Relaxed structures: amorphous SiO2/HfO2 with an oxide layer of 50% Ge and 50% Tb

Each slab has the added oxide between SiO2 below and HfO2 above. Learned potentials melted, quenched and relaxed it. DFT then relaxed only its middle, for up to 12 steps.

A slab (Ge4Hf24O110Si24Tb4), relaxed in r2SCAN:
166
Lattice="10.5 0 0 0 10.5 0 0 0 29" pbc="T T F"
O 2.688 8.373 5.249
O 8.114 7.74 5.346
O 5.634 8.903 5.289
O 8.917 5.226 5.582
O 0.233 7.231 5.571
O 9.83 2.774 5.794
O 2.514 5.866 5.919
O 7.098 3.295 5.998
Si 9.237 6.753 6.009
Si 4.132 8.754 5.951
O 1.936 1.716 6.07
Si 1.753 7.309 6.097
Si 7.04 8.724 6.093
O 4.945 4.82 6.24
O 4.581 2.198 6.259
Si 8.638 3.799 6.295
O 7.721 10.191 6.312
Si 0.407 1.832 6.621
O 3.812 10.216 6.559
O 10.269 0.332 6.666
Si 5.612 3.394 6.663
Si 3.354 1.25 6.771
Si 3.883 5.871 6.814
O 4.424 7.41 6.839
Si 8.854 0.055 7.425
O 9.16 6.843 7.632
O 6.888 8.104 7.615
O 1.863 7.658 7.716
O 8.757 3.938 7.922
O 0.353 2.418 8.159
O 3.043 1.366 8.339
O 8.46 1.379 8.275
O 5.71 3.415 8.267
O 3.432 5.638 8.369
Si 8.254 7.881 8.487
O 9.001 9.326 8.469
Si 9.342 2.672 8.753
Si 2.546 6.866 8.994
Si 3.188 1.355 9.918
Si 5.492 3.254 9.857
O 7.924 7.278 9.916
O 1.415 6.232 9.978
O 3.422 7.852 9.958
O 4.679 1.913 10.193
O 9.681 2.691 10.314
O 1.971 2.26 10.453
O 6.976 3.13 10.54
O 3.214 10.377 10.49
O 4.68 4.332 10.819
Si 3.64 8.974 11.135
Si 0.597 2.713 11.15
Si 0.769 5.858 11.415
Si 8.557 7.544 11.394
O 9.806 6.536 11.514
O 8.841 9.143 11.525
O 0.715 4.253 11.59
O 5.132 8.895 11.801
Si 7.154 2.529 12.035
O 6.674 1.021 12.111
O 2.503 8.807 12.322
O 0.427 1.629 12.352
Si 4.368 4.069 12.409
O 7.37 7.429 12.496
Hf 7.263 9.698 12.608
O 1.677 6.326 12.678
O 8.528 2.763 12.824
O 3.424 2.896 12.923
O 6.065 3.53 12.921
O 4.31 5.422 13.25
Ge 9.655 1.56 13.528
Tb 5.366 7.347 13.545
O 8.722 0.121 13.928
Si 2.399 9.223 13.885
Si 1.211 6.417 14.232
O 10.167 6.142 14.337
O 1.879 0.16 14.356
O 3.951 9.151 14.354
O 6.682 9.169 14.446
Si 6.28 4.105 14.503
O 6.62 5.662 14.55
O 1.535 8.027 14.725
Tb 2.893 2.015 14.857
O 10.34 2.187 14.994
O 4.865 3.506 15.157
O 2.052 5.396 15.21
O 7.456 3.389 15.324
Tb 8.569 6.049 15.684
O 4.521 7.186 15.7
O 4.585 0.877 16
O 9.296 8.18 16.043
Hf 8.014 9.735 15.984
Hf 3.907 5.416 16.065
Hf 4.524 9.296 16.267
O 7.464 1.167 16.453
Hf 9.075 2.605 16.497
O 9.809 4.414 16.573
Hf 5.873 2.373 16.831
O 6.413 8.611 16.795
O 9.886 10.485 16.892
Hf 0.537 8.791 17.037
O 5.579 4.619 17.085
O 2.64 9.357 17.171
O 2.809 3.383 17.352
O 2.941 6.181 17.644
Tb 1.098 4.835 17.806
O 7.838 6.155 17.857
O 7.567 3.367 18.023
O 0.087 7.061 18.143
O 7.893 9.741 18.234
O 9.883 2.167 18.385
Ge 6.426 5.152 18.548
O 5.089 2.016 18.556
Ge 6.486 8.543 18.605
O 4.882 9.463 18.621
O 5.582 6.902 18.794
O 0.685 9.698 18.904
Hf 9.407 0.228 18.996
Hf 2.925 9.894 19.185
Hf 3.596 3.021 19.279
O 9.95 4.582 19.405
Hf 9.092 6.442 19.39
Ge 8.699 3.196 19.498
O 4.943 4.64 19.549
Hf 3.718 6.362 19.472
O 2.556 1.294 19.812
O 2.391 4.775 19.835
O 8.05 1.509 19.928
O 7.658 7.98 19.888
O 2.647 8.098 19.91
O 7.591 4.83 19.962
O 3.687 3.032 21.533
O 8.938 3.024 21.535
O 3.693 6.524 21.533
O 8.941 6.527 21.533
O 3.691 10.022 21.536
O 8.941 10.024 21.535
O 1.162 3.025 21.73
O 6.412 3.026 21.73
O 1.168 6.527 21.725
O 6.417 6.527 21.732
O 1.165 10.026 21.731
O 6.415 10.025 21.727
Hf 2.278 1.276 22.02
Hf 7.529 1.276 22.019
Hf 2.28 4.777 22.017
Hf 7.529 4.776 22.019
Hf 2.284 8.277 22.019
Hf 7.533 8.276 22.02
Hf 4.941 3.026 23.117
Hf 10.192 3.024 23.119
Hf 4.946 6.525 23.119
Hf 10.199 6.525 23.114
Hf 4.949 10.024 23.117
Hf 10.196 10.023 23.119
O 0.842 1.274 23.546
O 3.652 1.281 23.488
O 6.092 1.274 23.542
O 8.901 1.276 23.492
O 0.842 4.776 23.54
O 3.649 4.779 23.494
O 6.091 4.774 23.543
O 8.902 4.779 23.49
O 0.848 8.274 23.542
O 3.657 8.275 23.493
O 6.098 8.277 23.544
O 8.908 8.277 23.493

A slab (Ge4Hf24O110Si24Tb4), relaxed in r2SCAN:
166
Lattice="10.5 0 0 0 10.5 0 0 0 29" pbc="T T F"
O 8.064 9.692 5.037
O 6.904 7.275 5.279
O 8.141 2.042 5.479
O 1.685 6.778 5.548
O 1.143 9.414 5.542
O 9.667 7.594 5.553
O 4.306 6.373 5.675
Si 8.178 8.204 5.743
O 1.596 1.596 5.856
O 2.412 4.269 5.917
Si 8.206 0.493 6.032
Si 0.683 7.931 6.076
O 10.346 3.455 6.231
Si 2.838 5.842 6.202
Si 5.647 7.048 6.331
Si 0.858 0.258 6.424
O 9.749 0.4 6.546
Si 1.409 3.101 6.489
Si 8.802 3.103 6.555
O 8.108 4.556 6.73
O 6.993 0.261 7.127
O 5.395 8.51 7.06
O 7.948 8.412 7.363
O 6.148 6.028 7.479
O 0.767 7.976 7.707
O 2.857 6.079 7.796
Si 6.639 9.309 7.796
O 1.36 10.481 7.947
O 8.52 2.298 7.952
Si 7.375 5.182 8.047
O 1.627 2.932 8.076
Si 0.899 9.18 8.797
O 6.852 3.969 8.981
O 8.312 6.123 8.979
Si 2.341 6.507 9.289
Si 8.146 2.935 9.365
Si 0.849 3.714 9.433
O 6.611 9.688 9.372
O 1.191 5.333 9.509
O 9.689 3.531 9.644
O 10.082 9.551 9.627
O 1.906 8.108 9.677
O 7.463 1.734 10.245
O 3.664 6.25 10.22
Si 7.956 6.408 10.544
Si 7.024 0.201 10.57
O 6.35 6.679 10.615
O 1.442 3.067 10.792
O 4.624 8.588 10.876
Si 4.827 6.986 11.067
O 8.882 7.635 11.067
Si 9.522 9.109 11.088
O 8.283 5.104 11.397
O 8.271 10.105 11.433
O 5.748 0.286 11.638
O 2.909 10.267 11.913
Si 4.467 9.76 11.97
O 0.288 9.281 12.073
Si 1.223 3.414 12.377
O 0.055 4.51 12.655
O 4.671 6.655 12.66
Si 8.906 4.495 12.787
Si 1.762 9.406 12.756
O 8.42 2.972 12.871
O 2.631 3.974 12.95
O 2.382 7.939 13.036
O 0.764 2.03 13.099
O 4.833 2.442 13.267
Tb 6.829 1.772 13.529
O 4.671 9.111 13.461
Si 3.862 7.654 13.698
Si 3.833 3.464 13.954
O 8.359 5.397 13.998
O 1.524 10.137 14.187
O 9.25 0.263 14.326
Ge 0.36 0.927 14.364
O 4.591 4.703 14.695
O 2.952 2.886 15.229
O 3.787 7.141 15.187
O 6.821 3.245 15.306
Tb 6.639 5.473 15.285
O 6.766 0.494 15.405
O 9.545 7.83 15.621
O 6.727 8.509 15.744
Hf 8.49 9.497 15.714
O 0.668 1.588 15.975
O 4.142 0.232 16.086
O 0.82 5.575 16.254
Tb 3.164 5.39 16.355
Ge 5.572 9.739 16.397
Tb 10.244 3.619 16.623
Hf 2.888 1.611 16.732
Ge 9.922 6.555 16.71
Hf 6.736 2.05 16.811
O 8.591 5.357 16.874
O 8.733 1.965 16.99
O 4.68 2.555 17.466
O 5.578 5.616 17.456
O 4.773 8.584 17.466
O 9.218 9.875 17.473
O 1.814 3.224 17.649
O 6.394 0.136 17.834
O 1.62 0.265 17.994
Hf 10.111 0.929 18.209
O 3.036 6.525 18.259
O 10.321 7.017 18.41
O 6.948 3.431 18.478
Ge 6.88 5.307 18.691
O 10.025 3.156 18.836
O 7.154 7.066 18.848
Hf 4.854 7.444 18.902
Hf 4.796 3.075 19.401
O 3.282 4.251 19.617
Hf 1.708 6.982 19.649
O 8.675 1.111 19.664
O 3.439 1.527 19.686
Hf 1.55 3.339 19.654
Hf 7.067 10.25 19.727
O 8.386 5.083 19.817
O 3.2 8.489 19.804
Hf 2.367 10.358 19.817
Hf 8.905 7.132 19.947
Hf 8.273 3.045 19.996
O 5.731 4.999 20.113
O 8.493 8.95 20.076
O 0.81 1.404 20.191
O 5.753 8.79 20.226
O 6.185 1.695 20.27
O 0.778 5.193 20.252
O 0.679 8.605 20.256
O 7.229 3.35 21.86
O 1.973 3.353 21.852
O 1.978 6.849 21.852
O 7.229 6.843 21.857
O 1.973 10.346 21.852
O 7.223 10.352 21.859
O 4.699 3.349 22.046
O 9.95 6.852 22.049
O 9.943 10.349 22.044
O 9.949 3.353 22.056
O 4.701 6.849 22.054
O 4.697 10.352 22.054
Hf 0.559 1.599 22.332
Hf 5.814 1.601 22.343
Hf 0.564 5.103 22.337
Hf 5.816 5.098 22.34
Hf 0.563 8.603 22.334
Hf 5.811 8.6 22.34
Hf 3.226 3.349 23.436
Hf 8.477 3.35 23.447
Hf 3.225 6.848 23.44
Hf 8.479 6.849 23.442
Hf 3.223 10.349 23.439
Hf 8.477 10.348 23.441
O 1.926 1.599 23.805
O 7.179 1.603 23.82
O 1.928 5.104 23.815
O 7.18 5.099 23.818
O 1.93 8.601 23.809
O 7.182 8.599 23.811
O 4.368 1.604 23.864
O 9.621 1.595 23.86
O 4.37 5.095 23.859
O 9.623 5.104 23.865
O 4.371 8.598 23.865
O 9.624 8.602 23.862

A slab (Ge4Hf24O110Si24Tb4), relaxed in r2SCAN:
166
Lattice="10.5 0 0 0 10.5 0 0 0 29" pbc="T T F"
O 3.106 8.949 5.088
O 0.48 10.253 5.117
O 5.95 8.423 5.239
O 4.925 0.256 5.569
O 8.492 9.428 5.676
O 8.967 1.576 5.817
Si 4.584 9.181 5.766
Si 1.683 9.349 5.811
O 7.892 6.78 5.914
Si 9.61 0.079 5.996
Si 7.364 8.308 6.083
O 0.907 7.991 6.205
O 6.48 2.259 6.332
O 8.209 4.13 6.508
O 10.202 5.732 6.627
Si 8.014 2.541 6.74
Si 5.309 1.259 6.773
Si 8.597 5.654 6.858
O 3.987 2.076 7.141
O 2.145 10.183 7.123
Si 0.682 6.831 7.283
O 4.511 8.769 7.36
O 10.131 0.107 7.553
O 2.105 6.207 7.655
O 7.072 8.589 7.667
O 5.833 0.377 8.036
Si 1.116 0.447 8.116
O 1.533 2.036 8.101
O 8.243 2.182 8.311
Si 3.064 2.583 8.339
Si 5.747 9.278 8.305
O 3.358 4.165 8.407
O 8.265 6.064 8.408
O 0.012 7.313 8.688
Si 2.675 5.5 8.974
O 1.163 4.805 9.536
Si 9.21 6.891 9.52
O 1.299 10.491 9.601
O 3.765 1.981 9.671
Si 8.047 2.325 9.882
O 5.395 9.111 9.853
O 6.501 2.783 10.18
O 9.043 3.55 10.266
O 8.888 8.257 10.314
O 3.398 5.905 10.353
Si 10.458 4.417 10.534
Si 4.991 2.296 10.688
O 9.568 5.795 10.68
O 8.423 1.091 10.829
O 3.117 9.672 11.212
Si 4.728 9.776 11.208
Si 1.648 10.346 11.163
O 5.164 0.846 11.393
O 4.599 3.667 11.459
O 0.443 9.428 11.639
O 0.567 3.632 11.781
Si 3.942 5.15 11.779
Si 9.515 8.67 11.783
O 1.673 1.263 11.952
Tb 7.443 4.974 12.007
O 7.386 7.088 12.037
O 5.204 6.098 12.126
O 5.289 8.853 12.381
Si 8.459 0.833 12.473
O 9.947 7.372 12.629
O 8.57 9.717 12.575
Si 0.743 2.338 12.763
Si 6.008 7.448 12.764
O 2.974 4.945 13.007
O 9.812 1.58 13.059
O 7.195 1.391 13.236
O 8.943 4.908 13.528
O 6.45 4.201 13.967
Si 0.151 7.206 14.043
O 1.286 8.411 14.122
O 1.296 2.833 14.185
O 6.074 7.35 14.332
O 0.843 5.861 14.53
Tb 6.133 2.238 14.893
Ge 7.979 4.503 14.889
O 4.056 1.799 14.988
Hf 2.406 4.683 14.961
O 9.466 7.527 15.166
O 3.216 6.681 15.388
Ge 2.407 8.209 15.439
O 8.268 2.891 15.588
O 3.569 9.408 15.789
Tb 10.355 2.221 16.04
Tb 5.353 6.584 16.132
O 4.129 4.533 16.198
O 7.541 5.404 16.316
O 1.265 0.5 16.403
Hf 3.288 0.838 16.437
O 1.103 3.989 16.468
Ge 10.05 7.466 16.774
O 1.248 8.105 16.855
O 5.122 0.499 17.706
O 2.975 2.456 17.761
O 6.031 3.061 17.828
O 5.399 8.233 17.846
O 9.693 0.873 17.863
O 9.834 6.105 17.87
O 9.389 8.662 17.854
O 9.434 3.455 18.067
Hf 0.586 9.914 18.141
Hf 4.223 4.187 18.248
Hf 7.586 4.375 18.24
O 2.508 5.501 18.227
O 5.837 5.615 18.181
Hf 0.703 4.476 18.376
O 2.704 10.235 18.388
Ge 4.426 9.572 18.625
Hf 6.044 1.661 19.483
O 0.803 8.194 19.514
Hf 2.591 1.618 19.584
Hf 9.368 1.832 19.572
O 0.956 2.882 19.569
Hf 5.89 7.078 19.594
Hf 2.398 6.912 19.69
Hf 9.328 7.279 19.665
O 4.285 2.826 19.843
O 7.633 2.984 19.757
O 7.581 8.122 19.806
O 4.006 8.204 19.791
O 7.892 5.631 19.856
O 0.692 0.402 19.968
O 7.738 0.528 19.995
O 4.459 0.259 20.078
O 4.215 5.629 20.077
O 0.679 5.67 20.095
O 2.491 1.527 21.693
O 5.992 1.526 21.696
O 9.492 1.528 21.696
O 2.493 6.779 21.702
O 5.992 6.774 21.699
O 9.495 6.779 21.699
O 5.994 4.248 21.893
O 2.495 4.251 21.891
O 9.495 4.251 21.896
O 2.495 9.499 21.894
O 5.995 9.498 21.89
O 9.493 9.499 21.893
Hf 0.743 0.114 22.177
Hf 4.246 0.112 22.176
Hf 7.745 0.114 22.179
Hf 0.745 5.366 22.183
Hf 4.245 5.365 22.181
Hf 7.745 5.363 22.181
Hf 2.494 2.776 23.279
Hf 5.994 2.776 23.282
Hf 9.494 2.776 23.282
Hf 2.493 8.028 23.286
Hf 5.994 8.027 23.283
Hf 9.493 8.028 23.283
O 0.744 1.481 23.649
O 4.244 1.48 23.647
O 7.745 1.48 23.653
O 0.747 3.921 23.706
O 4.244 3.922 23.706
O 7.743 3.922 23.708
O 0.743 6.733 23.657
O 4.246 6.731 23.655
O 7.744 6.731 23.652
O 0.743 9.175 23.706
O 4.245 9.173 23.707
O 7.742 9.173 23.707

A slab (Ge4Hf24O110Si24Tb4), relaxed in r2SCAN:
166
Lattice="10.5 0 0 0 10.5 0 0 0 29" pbc="T T F"
O 5.563 3.87 5.12
O 8.309 4.967 5.134
O 2.836 3.386 5.354
O 0.028 6.51 5.393
O 0.514 9.245 5.509
O 0.252 3.848 5.617
O 1.137 1.319 5.812
Si 7.028 4.199 5.822
Si 9.777 5.136 5.856
O 6.629 0.207 6.014
O 9.182 0.542 6.033
O 7.637 2.713 6.03
Si 4.324 3.213 5.996
O 4.456 1.588 6.125
Si 1.472 2.885 6.09
Si 0.607 7.782 6.224
O 4.326 9.26 6.173
Si 0.201 0.11 6.345
Si 7.81 1.194 6.53
O 2.194 7.564 6.542
Si 5.103 0.162 6.566
O 6.644 5.121 7.117
Si 3.623 8.075 7.112
O 4.559 6.758 7.326
O 4.365 4.037 7.419
O 9.522 5.233 7.443
O 10.154 7.907 7.547
O 1.792 2.909 7.682
Si 5.218 5.362 7.885
O 0.399 10.289 7.966
O 7.838 1.337 8.132
O 5.194 0.178 8.174
O 3.38 8.829 8.538
Si 10.381 8.952 8.779
Si 9.365 4.602 8.932
Si 1.542 3.674 9.102
O 8.028 3.751 9.229
O 10.454 3.447 9.306
O 1.66 5.329 9.276
Si 4.31 9.928 9.291
O 5.473 5.473 9.439
Si 7.724 2.174 9.511
O 9.042 9.361 9.564
O 0.798 7.978 9.785
O 9.646 5.86 9.921
O 3.46 0.479 10.162
O 2.406 2.912 10.223
Si 0.691 6.368 10.178
O 5.367 9.113 10.163
O 6.318 2.261 10.314
O 8.644 1.314 10.542
Si 8.749 10.242 10.891
Si 5.428 5.859 11.011
Si 3.12 1.754 11.101
O 6.498 7.074 11.348
O 3.973 6.307 11.43
Si 6.161 8.65 11.46
O 7.476 9.581 11.639
Si 5.886 2.921 11.746
O 5.959 4.532 11.783
O 0.973 6.163 11.767
O 10.057 10.125 11.825
O 4.364 2.42 11.88
O 2.218 1.212 12.319
O 5.125 8.954 12.693
Tb 2.686 7.092 12.912
O 6.722 2.411 13.039
Ge 10.458 9.879 13.462
O 8.558 4.274 13.62
Tb 0.11 4.894 13.552
O 1.271 8.718 13.585
Si 1.971 1.778 13.841
O 1.377 3.242 13.785
Si 7.675 3.091 14.208
O 0.788 0.718 14.321
O 4.602 6.842 14.418
Ge 5.147 8.48 14.367
O 1.888 5.917 14.511
O 9.283 9.59 14.691
O 8.629 1.929 14.843
O 3.179 1.499 14.906
O 6.633 8.886 15.167
O 4.017 9.515 15.181
O 6.661 3.658 15.437
Tb 1.78 9.554 15.659
O 10.144 5.538 15.799
Tb 5.076 5.233 15.926
O 7.489 6.462 16
Hf 8.715 0.444 16.143
Hf 4.624 0.78 16.25
O 6.681 1.112 16.361
Hf 1.664 5.87 16.52
Si 8.83 5.806 16.7
Ge 6.866 8.016 16.678
O 2.433 7.674 16.76
O 3.121 4.574 16.857
O 0.148 10.353 16.977
O 2.829 0.005 17.383
O 4.712 2.429 17.361
O 5.364 7.372 17.366
O 8.004 9.151 17.401
Hf 6.909 2.908 17.466
O 8.4 4.511 17.61
O 8.877 1.846 17.713
O 5.26 10.034 17.796
O 5.775 4.673 17.912
O 9.231 6.854 17.877
Hf 3.738 8.714 18.233
Ge 1.102 0.11 18.484
O 1.179 5.668 18.52
Hf 3.131 3.08 18.635
O 1.385 1.845 18.772
O 1.673 8.917 18.998
Hf 8.615 8.537 19.299
O 7.074 1.949 19.389
O 3.683 7.036 19.432
Hf 8.87 5.483 19.528
Hf 5.441 5.81 19.513
O 7.26 7.044 19.503
Hf 5.467 0.521 19.611
O 10.05 10.413 19.577
O 4.038 1.838 19.739
Hf 9.121 1.861 19.688
Hf 1.62 6.987 19.843
O 9.963 3.793 19.914
O 3.746 4.469 19.953
O 4 9.615 20.014
O 7.116 4.595 20.113
O 10.13 7.298 20.102
O 7.163 9.716 20.064
O 1.81 0.474 21.666
O 5.315 0.472 21.665
O 8.814 0.476 21.666
O 1.819 5.725 21.679
O 5.318 5.724 21.679
O 8.821 5.729 21.686
O 1.814 3.198 21.871
O 5.317 3.197 21.868
O 8.817 3.201 21.874
O 1.819 8.445 21.863
O 5.317 8.443 21.864
O 8.818 8.447 21.872
Hf 0.069 9.563 22.148
Hf 3.568 9.561 22.146
Hf 7.066 9.561 22.15
Hf 0.067 4.316 22.167
Hf 3.567 4.313 22.16
Hf 7.067 4.315 22.165
Hf 1.814 1.723 23.254
Hf 5.315 1.723 23.253
Hf 8.814 1.723 23.255
Hf 1.82 6.978 23.261
Hf 5.318 6.977 23.262
Hf 8.82 6.98 23.268
O 0.062 0.428 23.623
O 3.565 0.43 23.617
O 7.064 0.428 23.622
O 0.075 5.682 23.643
O 3.57 5.681 23.634
O 7.068 5.682 23.64
O 0.065 2.869 23.689
O 3.565 2.871 23.683
O 7.064 2.87 23.687
O 0.072 8.126 23.681
O 3.568 8.126 23.682
O 7.066 8.125 23.683

A slab (Ge4Hf24O110Si24Tb4), relaxed in r2SCAN:
166
Lattice="10.5 0 0 0 10.5 0 0 0 29" pbc="T T F"
O 8.124 0.929 5.113
O 9.106 3.44 5.314
O 7.974 6.078 5.257
O 7.489 8.835 5.33
O 5.513 0.102 5.426
O 0.269 1.223 5.385
Si 9.298 1.867 5.751
Si 7.098 10.354 5.775
O 2.879 0.58 5.925
O 4.642 2.486 6.018
Si 8.251 4.642 6.036
Si 7.268 7.373 6.011
O 5.643 7.14 6.05
O 6.774 4.021 6.236
O 1.047 9.253 6.19
Si 1.318 0.357 6.306
Si 4.408 0.924 6.31
O 4.247 4.987 6.272
O 2.831 7.26 6.369
Si 5.257 3.793 6.704
Si 4.265 6.544 6.693
Si 1.547 7.996 7.096
O 7.22 0.104 7.387
O 9.171 1.807 7.371
O 9.016 5.047 7.425
O 0.276 7.023 7.379
O 8.074 7.434 7.444
O 1.049 0.831 7.843
O 4.71 0.629 7.9
Si 9.333 6.546 7.999
O 5.75 8.758 8.203
O 5.366 3.629 8.317
O 4.401 6.579 8.315
Si 6.03 10.327 8.441
Si 10.263 1.562 8.524
O 2.059 8.61 8.504
O 2.837 3.448 8.877
O 0.245 2.98 9.088
Si 4.982 7.776 9.257
Si 4.372 3.514 9.552
O 9.402 6.481 9.614
O 9.551 0.668 9.691
Si 1.516 3.651 9.796
O 6.324 0.128 9.972
O 1.163 5.208 10.044
Si 2.42 9.165 9.961
O 3.974 8.759 10.1
O 2.088 0.229 10.299
O 5.848 7.041 10.417
O 5.056 2.351 10.462
O 4.452 4.812 10.504
Si 10.238 5.664 10.755
Si 6.161 1.322 11.062
O 1.586 8.394 11.08
O 1.841 2.775 11.152
Si 9.061 0.738 11.262
O 7.726 1.75 11.32
Si 5.421 5.78 11.35
Si 1.621 1.207 11.514
O 9.631 4.391 11.474
O 6.774 5.097 11.907
O 0.034 1.22 11.956
O 10.482 6.696 12.027
O 8.617 9.941 12.075
O 5.422 0.817 12.414
Si 1.034 7.818 12.454
O 4.513 6.242 12.61
O 2.104 4.844 12.748
O 2.607 0.849 12.771
Tb 0.223 3.876 13.293
Si 3.093 5.912 13.311
Si 4.163 1.076 13.422
O 2.354 7.391 13.37
Ge 7.43 4.8 13.497
O 0.399 8.916 13.452
O 4.171 2.666 13.819
O 8.383 3.388 13.774
O 8.342 6.263 14.04
Tb 8.769 8.926 13.99
O 4.162 10.444 14.529
O 6.087 4.703 14.614
Tb 2.212 9.498 14.739
O 0.051 2.236 14.81
O 3.476 5.4 14.869
Ge 4.575 3.919 14.962
O 0.5 5.667 14.976
Ge 9.375 6.072 15.547
O 8.66 10.359 15.591
Tb 8.456 2.141 15.69
O 9.216 7.737 16.075
O 1.775 0.556 16.242
O 1.979 3.605 16.227
O 8.868 4.537 16.214
Ge 1.034 2.134 16.27
O 1.912 8.097 16.358
O 4.795 3.295 16.52
Hf 1.956 5.539 16.586
O 10.136 2.285 17.4
Hf 8.746 9.307 17.576
O 7.366 2.903 17.758
O 0.314 5.497 17.798
O 3.673 5.479 17.77
O 7.003 8.171 17.795
O 7.176 0.192 17.858
Hf 2.15 9.41 17.941
O 3.821 0.207 17.997
O 3.902 8.214 18.023
Hf 5.543 4.215 18.141
O 7.232 5.395 18.087
O 0.119 10.084 18.061
Hf 8.973 4.164 18.262
Hf 5.478 9.382 18.444
O 1.848 2.387 18.954
O 9.151 7.842 19.067
O 5.272 2.667 19.329
O 1.778 7.92 19.265
Hf 0.158 1.244 19.374
Hf 7.269 1.502 19.409
Hf 3.694 6.731 19.443
Hf 7.28 6.891 19.421
Hf 3.529 1.519 19.465
Hf 0.309 6.63 19.531
O 9.07 2.659 19.643
O 1.97 0.07 19.916
O 8.84 0.138 19.86
O 5.358 5.415 19.852
O 9.019 5.414 19.911
O 5.545 7.944 19.863
O 5.559 0.203 19.966
O 2.009 5.515 19.996
O 0.21 1.319 21.567
O 3.71 1.326 21.563
O 7.21 1.326 21.565
O 0.214 6.569 21.57
O 3.711 6.577 21.568
O 7.21 6.578 21.57
O 0.213 4.043 21.761
O 3.711 4.051 21.764
O 7.215 4.052 21.758
O 0.211 9.293 21.752
O 3.712 9.3 21.765
O 7.21 9.3 21.764
Hf 5.463 5.169 22.049
Hf 1.96 10.413 22.045
Hf 8.962 10.415 22.046
Hf 1.961 5.164 22.053
Hf 8.965 5.166 22.052
Hf 5.461 10.416 22.05
Hf 3.71 2.578 23.149
Hf 7.211 2.582 23.148
Hf 0.211 7.83 23.15
Hf 0.211 2.575 23.151
Hf 3.71 7.828 23.154
Hf 7.211 7.832 23.155
O 1.96 1.283 23.517
O 5.458 1.288 23.52
O 8.96 1.285 23.518
O 1.964 6.536 23.524
O 5.459 6.537 23.523
O 8.961 6.538 23.523
O 1.959 3.725 23.581
O 5.464 3.728 23.573
O 8.961 3.728 23.578
O 1.956 8.978 23.576
O 5.462 8.979 23.582
O 8.965 8.98 23.574
